Relaxed structures from a DFT study of Al on Ga's site at the perfect basal screw dislocation in GaN (P63mc)

They can include metastable forms and reference structures, such as a clean host or a free molecule. Learned potentials proposed many of the starting structures, and made any amorphous part.

The defect in the dipole's cell (AlGa287N288, charge -2), relaxed in r2SCAN:
576
Lattice="16.6421 -15.5336 1.5917 16.5744 15.5336 -1.592 0 0 12.7345" pbc="T T T"
N 23.268 7.442 -0.689
Ga 10.365 8.082 -0.626
N 12.207 7.451 -0.474
Ga 21.432 8.091 -0.518
N 21.435 10.043 -0.497
Ga 12.205 10.678 -0.487
N 21.429 4.876 -0.408
Ga 12.219 5.5 -0.416
N 17.737 7.459 -0.409
Ga 15.897 8.092 -0.4
N 15.899 10.042 -0.402
Ga 17.738 10.681 -0.398
N 15.904 4.867 -0.314
Ga 17.74 5.509 -0.325
N 17.732 12.631 -0.324
Ga 15.893 13.267 -0.298
N 12.206 2.263 -0.183
Ga 21.405 2.925 -0.246
N 17.723 2.275 -0.136
Ga 15.892 2.916 -0.146
N 15.929 -0.317 0.136
Ga 17.757 0.329 0.113
N 21.446 -0.32 0.203
Ga 12.24 0.318 0.179
N 3.859 2.275 0.207
Ga 29.742 2.908 0.194
N 17.769 -2.903 0.324
Ga 15.93 -2.267 0.299
Ga 23.255 0.35 0.278
N 12.247 -2.919 0.389
Ga 21.465 -2.27 0.419
N 10.43 -0.325 0.375
N 26.006 2.233 0.351
Ga 10.412 -2.269 0.531
N 23.3 -2.896 0.631
Ga 7.61 2.902 0.561
N 7.613 4.854 0.613
Ga 26.052 5.487 0.626
N 10.405 -5.501 0.651
Ga 23.309 -4.848 0.658
N 27.013 -5.503 0.941
Ga 6.701 -4.849 0.936
Ga 24.202 8.083 0.881
N 6.69 -2.895 0.962
Ga 24.221 2.896 1.032
N 24.223 4.849 0.979
Ga 9.444 5.489 0.966
N 9.431 7.443 0.953
Al 27.02 -2.276 1.071
N 20.5 7.461 1.089
Ga 13.133 8.09 1.123
N 13.135 10.04 1.107
Ga 20.505 10.679 1.111
N 28.807 -2.903 1.2
Ga 4.854 -2.27 1.173
N 27.04 -0.383 1.217
N 9.394 2.248 1.245
N 13.148 4.861 1.199
Ga 20.502 5.512 1.185
N 14.974 7.456 1.192
Ga 18.661 8.095 1.176
N 18.663 10.046 1.185
Ga 14.974 10.677 1.19
Ga 6.645 0.351 1.313
N 18.664 4.873 1.272
Ga 14.981 5.504 1.264
N 14.968 12.626 1.275
Ga 18.658 13.268 1.276
N 4.836 -0.32 1.389
Ga 28.838 0.306 1.411
N 20.468 2.274 1.386
Ga 13.135 2.912 1.399
Ga 18.646 2.922 1.433
N 32.536 -0.317 1.455
Ga 1.148 0.329 1.48
N 14.969 2.271 1.461
N 15.002 -13.263 1.723
N 18.686 -0.316 1.73
Ga 15 0.323 1.71
Ga 20.512 0.339 1.746
Ga 18.679 -12.612 1.751
N 13.177 -0.323 1.787
N 28.81 2.254 1.774
Ga 4.795 2.926 1.839
N 18.697 -10.661 1.911
Ga 15.015 -10.032 1.919
N 15.009 -2.909 1.907
Ga 18.694 -2.265 1.908
Ga 26.985 2.903 1.943
N 13.181 -10.677 1.985
Ga 20.535 -10.021 1.999
N 15.009 -8.081 1.992
Ga 18.695 -7.438 2.008
N 18.698 -5.488 1.999
Ga 15.009 -4.858 1.993
N 20.532 -2.902 2.012
Ga 13.17 -2.272 1.954
N 24.296 -0.314 2.023
Ga 9.444 0.319 1.958
N 6.589 2.242 2.024
N 20.534 -8.072 2.096
Ga 13.168 -7.448 2.059
N 13.172 -5.499 2.074
Ga 20.54 -4.854 2.073
N 9.465 -8.093 2.232
N 9.464 -2.909 2.164
Ga 24.258 -2.257 2.23
N 26.997 4.848 2.177
Ga 6.664 5.489 2.194
Ga 24.237 -7.447 2.303
N 24.245 -5.491 2.271
Ga 9.472 -4.858 2.256
N 7.634 -5.495 2.505
Ga 26.082 -4.851 2.517
Ga 7.64 -2.256 2.542
N 23.268 7.442 2.494
N 26.097 -2.897 2.576
N 10.389 4.852 2.598
Ga 23.273 5.486 2.581
Ga 10.364 8.085 2.557
N 12.207 7.453 2.709
Ga 21.432 8.091 2.666
N 21.435 10.043 2.687
Ga 12.209 10.669 2.697
N 3.92 -2.902 2.764
Ga 29.768 -2.273 2.815
N 7.687 -0.314 2.752
Ga 26.058 0.309 2.808
N 23.198 2.24 2.752
Ga 10.377 2.907 2.834
N 21.429 4.876 2.775
Ga 12.219 5.501 2.767
N 17.737 7.459 2.775
Ga 15.897 8.092 2.784
N 15.899 10.043 2.781
Ga 17.738 10.681 2.785
Ga 21.404 2.925 2.938
N 15.905 4.866 2.869
Ga 17.74 5.509 2.858
N 17.731 12.631 2.859
Ga 15.892 13.267 2.883
N 2.076 -0.315 3.046
N 29.783 -0.325 2.987
Ga 3.902 0.34 3.03
N 12.206 2.263 3.001
N 17.723 2.275 3.047
Ga 15.892 2.916 3.038
Ga 31.605 0.321 3.064
N 17.757 -13.258 3.321
Ga 15.925 -12.619 3.329
N 15.929 -0.317 3.32
Ga 17.758 0.329 3.296
N 21.447 -0.321 3.387
Ga 12.24 0.318 3.363
N 3.859 2.275 3.391
Ga 29.742 2.908 3.375
N 15.939 -10.669 3.498
Ga 17.774 -10.025 3.509
N 17.77 -2.903 3.508
Ga 15.931 -2.267 3.482
Ga 23.256 0.351 3.464
N 26.003 2.242 3.53
N 21.463 -10.656 3.592
Ga 12.253 -10.036 3.6
N 17.772 -8.075 3.593
Ga 15.931 -7.442 3.584
N 15.934 -5.492 3.586
Ga 17.773 -4.853 3.582
N 12.247 -2.919 3.572
Ga 21.468 -2.27 3.602
N 10.43 -0.325 3.559
N 12.241 -8.085 3.659
Ga 21.466 -7.442 3.702
N 21.471 -5.489 3.681
Ga 12.244 -4.866 3.671
Ga 10.412 -2.269 3.715
Ga 7.611 2.902 3.745
Ga 10.399 -7.452 3.81
N 10.405 -5.501 3.835
Ga 23.311 -4.848 3.841
N 23.306 -2.894 3.811
N 7.613 4.854 3.797
Ga 26.052 5.488 3.81
N 23.303 -8.089 3.873
N 27.011 -5.496 4.123
Ga 6.701 -4.849 4.119
N 6.689 -2.895 4.145
Ga 9.444 5.49 4.149
N 9.432 7.444 4.136
Ga 24.202 8.083 4.065
Ga 27.02 -2.27 4.237
Ga 24.22 2.899 4.214
N 24.222 4.852 4.163
N 20.5 7.461 4.272
Ga 13.134 8.087 4.308
N 13.137 10.035 4.294
Ga 20.504 10.679 4.295
N 28.854 -2.919 4.386
Ga 4.854 -2.27 4.357
N 27.038 -0.328 4.398
N 9.394 2.248 4.428
N 13.147 4.861 4.382
Ga 14.982 5.504 4.448
Ga 20.501 5.512 4.368
N 14.975 7.454 4.376
Ga 18.661 8.096 4.359
N 18.663 10.046 4.368
Ga 14.974 10.676 4.375
Ga 6.645 0.351 4.497
N 18.663 4.873 4.456
N 14.973 12.625 4.461
Ga 18.657 13.268 4.459
N 4.836 -0.32 4.573
N 32.535 -0.318 4.638
Ga 28.847 0.315 4.594
N 14.969 2.271 4.645
N 20.468 2.274 4.57
Ga 13.135 2.913 4.582
Ga 18.646 2.922 4.617
Ga 1.147 0.329 4.663
N 15.002 -13.264 4.906
Ga 18.679 -12.612 4.935
N 18.686 -0.316 4.913
Ga 15 0.323 4.894
Ga 20.512 0.339 4.93
N 13.177 -0.323 4.97
N 28.814 2.261 4.958
Ga 4.795 2.926 5.023
N 18.697 -10.661 5.095
Ga 15.015 -10.032 5.103
N 15.01 -2.909 5.09
Ga 13.17 -2.271 5.138
Ga 18.695 -2.265 5.091
Ga 9.444 0.319 5.142
Ga 26.985 2.904 5.124
N 13.181 -10.677 5.167
Ga 20.535 -10.021 5.183
N 15.009 -8.081 5.176
Ga 13.168 -7.448 5.243
Ga 18.696 -7.438 5.192
N 18.699 -5.488 5.183
Ga 15.009 -4.858 5.176
N 20.533 -2.902 5.195
N 24.295 -0.314 5.208
N 6.589 2.243 5.208
N 20.534 -8.072 5.279
N 13.173 -5.499 5.257
Ga 20.54 -4.854 5.256
N 9.464 -2.909 5.348
N 9.465 -8.092 5.416
Ga 9.472 -4.858 5.44
Ga 24.25 -2.256 5.418
N 26.998 4.849 5.361
Ga 6.664 5.489 5.378
Ga 24.236 -7.449 5.487
N 24.243 -5.494 5.455
N 7.634 -5.495 5.689
Ga 26.08 -4.857 5.704
Ga 7.64 -2.256 5.726
N 23.268 7.443 5.678
Ga 10.365 8.083 5.742
N 26.073 -2.908 5.792
N 10.389 4.853 5.782
Ga 23.273 5.487 5.765
Ga 21.432 8.091 5.849
N 3.92 -2.902 5.948
N 7.687 -0.314 5.936
N 23.197 2.241 5.936
N 12.207 7.451 5.893
N 21.434 10.044 5.87
Ga 12.21 10.669 5.88
Ga 29.777 -2.272 6.004
Ga 26.053 0.319 5.998
Ga 10.377 2.907 6.018
N 21.429 4.877 5.959
Ga 12.219 5.5 5.951
Ga 17.74 5.509 6.042
N 17.737 7.459 5.959
Ga 15.897 8.092 5.968
N 15.899 10.042 5.965
Ga 17.738 10.681 5.969
N 17.733 12.631 6.044
Ga 21.404 2.925 6.121
N 15.905 4.866 6.053
Ga 15.895 13.267 6.069
N 2.076 -0.315 6.229
N 29.784 -0.324 6.171
Ga 3.902 0.339 6.213
Ga 31.607 0.322 6.248
N 12.206 2.264 6.184
N 17.723 2.275 6.231
Ga 15.892 2.916 6.222
N 17.756 -13.259 6.504
Ga 15.925 -12.619 6.513
N 15.929 -0.317 6.503
Ga 12.24 0.318 6.547
Ga 17.758 0.329 6.48
N 21.446 -0.32 6.571
Ga 23.254 0.351 6.648
N 3.859 2.275 6.574
Ga 29.743 2.911 6.56
N 15.938 -10.669 6.681
Ga 17.774 -10.025 6.692
N 17.77 -2.902 6.691
Ga 15.931 -2.267 6.666
N 10.43 -0.325 6.743
N 26.002 2.247 6.714
N 21.463 -10.656 6.776
Ga 12.253 -10.036 6.783
N 12.241 -8.085 6.842
N 17.772 -8.075 6.777
Ga 15.932 -7.442 6.767
N 15.935 -5.492 6.77
Ga 17.774 -4.853 6.766
N 12.247 -2.919 6.756
Ga 21.465 -2.27 6.788
Ga 21.466 -7.442 6.886
N 21.47 -5.49 6.865
Ga 12.244 -4.866 6.855
Ga 10.412 -2.268 6.898
Ga 7.611 2.902 6.929
Ga 10.399 -7.452 6.994
N 10.405 -5.5 7.018
Ga 23.31 -4.849 7.025
N 23.3 -2.895 7
N 7.613 4.855 6.981
Ga 26.052 5.488 6.993
N 23.302 -8.09 7.057
Ga 24.202 8.084 7.249
N 27.013 -5.498 7.309
Ga 6.7 -4.849 7.303
N 6.689 -2.895 7.329
N 24.221 4.853 7.346
Ga 9.444 5.49 7.334
N 9.432 7.445 7.321
Ga 27.02 -2.268 7.43
Ga 24.219 2.901 7.398
Ga 4.854 -2.27 7.54
N 20.5 7.461 7.456
Ga 13.134 8.087 7.492
Ga 18.661 8.096 7.543
N 13.137 10.036 7.478
Ga 20.504 10.68 7.479
N 28.854 -2.918 7.57
N 27.038 -0.326 7.583
N 9.394 2.248 7.612
N 13.147 4.861 7.567
N 18.663 4.873 7.64
Ga 14.982 5.504 7.632
Ga 20.501 5.512 7.552
N 14.975 7.454 7.56
N 18.662 10.046 7.552
Ga 14.975 10.676 7.558
N 14.974 12.625 7.645
Ga 18.657 13.268 7.644
Ga 6.645 0.351 7.68
N 4.836 -0.32 7.757
N 32.536 -0.318 7.822
Ga 1.148 0.329 7.847
Ga 28.847 0.317 7.778
N 14.969 2.272 7.829
N 20.467 2.275 7.753
Ga 13.135 2.913 7.766
Ga 18.646 2.922 7.801
N 15.002 -13.263 8.09
Ga 18.679 -12.612 8.118
N 18.686 -0.316 8.097
Ga 15 0.323 8.078
Ga 20.511 0.339 8.114
N 28.814 2.262 8.142
N 13.177 -0.323 8.154
Ga 4.795 2.926 8.206
N 18.697 -10.661 8.278
Ga 15.015 -10.031 8.286
N 15.01 -2.909 8.273
Ga 13.17 -2.272 8.321
Ga 18.695 -2.265 8.276
Ga 9.444 0.319 8.325
Ga 26.985 2.905 8.308
N 13.182 -10.675 8.351
Ga 20.535 -10.021 8.366
N 15.01 -8.08 8.359
Ga 13.168 -7.448 8.427
Ga 18.695 -7.438 8.376
N 13.172 -5.499 8.441
N 18.698 -5.488 8.366
Ga 15.009 -4.858 8.36
Ga 20.54 -4.854 8.441
N 20.532 -2.902 8.381
N 24.296 -0.315 8.392
N 6.589 2.242 8.392
N 20.534 -8.072 8.463
N 9.464 -2.909 8.531
N 26.998 4.85 8.544
N 9.465 -8.092 8.599
N 24.243 -5.493 8.639
Ga 9.472 -4.858 8.623
Ga 24.25 -2.256 8.604
Ga 6.664 5.489 8.562
Ga 24.236 -7.448 8.671
N 7.634 -5.495 8.873
Ga 26.08 -4.856 8.889
Ga 7.64 -2.257 8.909
Ga 23.272 5.488 8.949
N 23.268 7.443 8.862
Ga 10.365 8.086 8.927
N 26.073 -2.907 8.986
N 10.389 4.852 8.965
Ga 21.432 8.091 9.033
N 3.92 -2.902 9.132
N 7.687 -0.314 9.12
N 23.197 2.24 9.119
N 21.429 4.877 9.142
Ga 12.219 5.501 9.135
N 12.207 7.453 9.077
N 17.737 7.459 9.142
N 15.898 10.043 9.149
N 21.435 10.044 9.054
Ga 12.21 10.67 9.064
Ga 29.777 -2.271 9.188
Ga 26.053 0.319 9.185
Ga 10.377 2.907 9.201
N 15.905 4.866 9.237
Ga 17.74 5.509 9.226
Ga 15.897 8.093 9.152
Ga 17.738 10.681 9.153
N 17.731 12.631 9.229
Ga 21.404 2.925 9.305
Ga 15.891 13.267 9.254
N 2.076 -0.315 9.414
N 29.785 -0.323 9.354
Ga 3.902 0.339 9.397
Ga 31.608 0.323 9.432
N 12.206 2.263 9.368
N 17.723 2.275 9.415
Ga 15.892 2.916 9.405
N 17.757 -13.259 9.688
Ga 15.926 -12.618 9.697
N 15.928 -0.317 9.687
Ga 12.24 0.318 9.73
Ga 17.757 0.329 9.663
Ga 29.743 2.911 9.743
Ga 15.93 -2.267 9.85
N 21.446 -0.321 9.755
Ga 23.255 0.35 9.832
N 3.859 2.275 9.758
N 15.938 -10.668 9.865
Ga 17.774 -10.025 9.876
Ga 17.773 -4.853 9.949
N 12.247 -2.919 9.94
N 17.769 -2.903 9.875
N 10.43 -0.325 9.926
N 26.002 2.246 9.898
N 21.463 -10.656 9.96
Ga 12.253 -10.035 9.967
N 12.241 -8.084 10.026
N 17.772 -8.075 9.96
Ga 15.932 -7.442 9.951
N 15.934 -5.492 9.953
N 21.471 -5.489 10.049
Ga 12.244 -4.866 10.038
Ga 21.466 -2.27 9.973
Ga 21.466 -7.442 10.07
Ga 10.412 -2.269 10.082
Ga 7.61 2.902 10.112
N 23.303 -8.088 10.242
Ga 10.399 -7.452 10.177
N 10.405 -5.501 10.202
Ga 23.311 -4.848 10.209
N 23.304 -2.895 10.187
N 7.613 4.854 10.164
Ga 26.052 5.487 10.178
Ga 24.202 8.083 10.432
N 27.012 -5.494 10.496
Ga 6.701 -4.849 10.487
N 6.689 -2.895 10.512
N 24.221 4.852 10.53
Ga 9.443 5.489 10.517
N 9.431 7.443 10.503
Ga 27.02 -2.268 10.624
Ga 24.219 2.9 10.581
N 20.5 7.461 10.64
Ga 4.854 -2.27 10.724
N 13.148 4.861 10.75
Ga 20.502 5.512 10.736
N 14.974 7.455 10.743
Ga 13.133 8.09 10.677
Ga 18.661 8.096 10.727
N 13.136 10.039 10.664
N 18.663 10.046 10.736
Ga 14.973 10.677 10.743
Ga 20.505 10.679 10.662
N 28.854 -2.918 10.753
N 27.04 -0.325 10.767
N 9.394 2.248 10.796
N 18.663 4.873 10.823
Ga 14.981 5.504 10.815
N 14.966 12.626 10.832
Ga 18.658 13.269 10.827
N 4.836 -0.32 10.94
Ga 6.645 0.351 10.864
N 20.468 2.275 10.937
Ga 13.135 2.912 10.95
N 32.535 -0.318 11.007
Ga 1.147 0.329 11.031
Ga 28.849 0.317 10.961
N 14.969 2.271 11.012
Ga 18.646 2.922 10.984
N 15.003 -13.263 11.274
Ga 18.679 -12.612 11.302
N 13.177 -0.323 11.337
N 18.685 -0.316 11.281
Ga 15 0.323 11.261
Ga 20.511 0.339 11.297
N 28.814 2.261 11.325
Ga 4.795 2.926 11.39
N 13.181 -10.675 11.535
N 18.697 -10.661 11.462
Ga 15.015 -10.031 11.47
Ga 20.535 -10.021 11.55
N 15.009 -8.08 11.543
Ga 15.009 -4.858 11.544
N 15.009 -2.909 11.457
Ga 13.17 -2.272 11.505
Ga 18.694 -2.265 11.459
Ga 9.444 0.319 11.509
Ga 26.984 2.899 11.494
N 20.534 -8.072 11.647
Ga 13.168 -7.448 11.611
Ga 18.695 -7.438 11.559
N 13.172 -5.5 11.625
N 18.698 -5.488 11.55
Ga 20.539 -4.854 11.624
N 20.531 -2.902 11.563
N 24.299 -0.318 11.576
N 6.589 2.242 11.575
N 9.464 -2.909 11.715
N 26.996 4.846 11.729
Ga 6.665 5.49 11.745
N 9.465 -8.093 11.784
N 24.247 -5.489 11.823
Ga 9.472 -4.858 11.807
Ga 24.259 -2.258 11.791
Ga 24.238 -7.446 11.854
N 7.634 -5.495 12.056
Ga 26.083 -4.846 12.077
Ga 7.64 -2.257 12.093
N 10.389 4.852 12.149
Ga 23.273 5.486 12.133
N 26.095 -2.888 12.208
N 3.92 -2.902 12.316
N 7.687 -0.314 12.303
N 23.199 2.24 12.302
Ga 29.768 -2.271 12.377
Ga 26.058 0.304 12.376
Ga 10.377 2.906 12.385
N 29.783 -0.323 12.539
N 2.076 -0.315 12.597
Ga 3.902 0.34 12.581
Ga 31.606 0.322 12.616
N 17.756 -13.259 12.872
Ga 15.925 -12.619 12.881
N 15.938 -10.669 13.049
N 21.463 -10.656 13.143
Ga 17.774 -10.025 13.06
N 17.772 -8.075 13.144
Ga 15.931 -7.442 13.135
N 15.934 -5.492 13.137
Ga 17.773 -4.853 13.133
Ga 12.252 -10.038 13.152
N 12.241 -8.086 13.21
N 21.47 -5.49 13.232
Ga 12.244 -4.866 13.222
Ga 21.466 -7.442 13.253
N 23.303 -8.088 13.424
Ga 10.399 -7.453 13.361
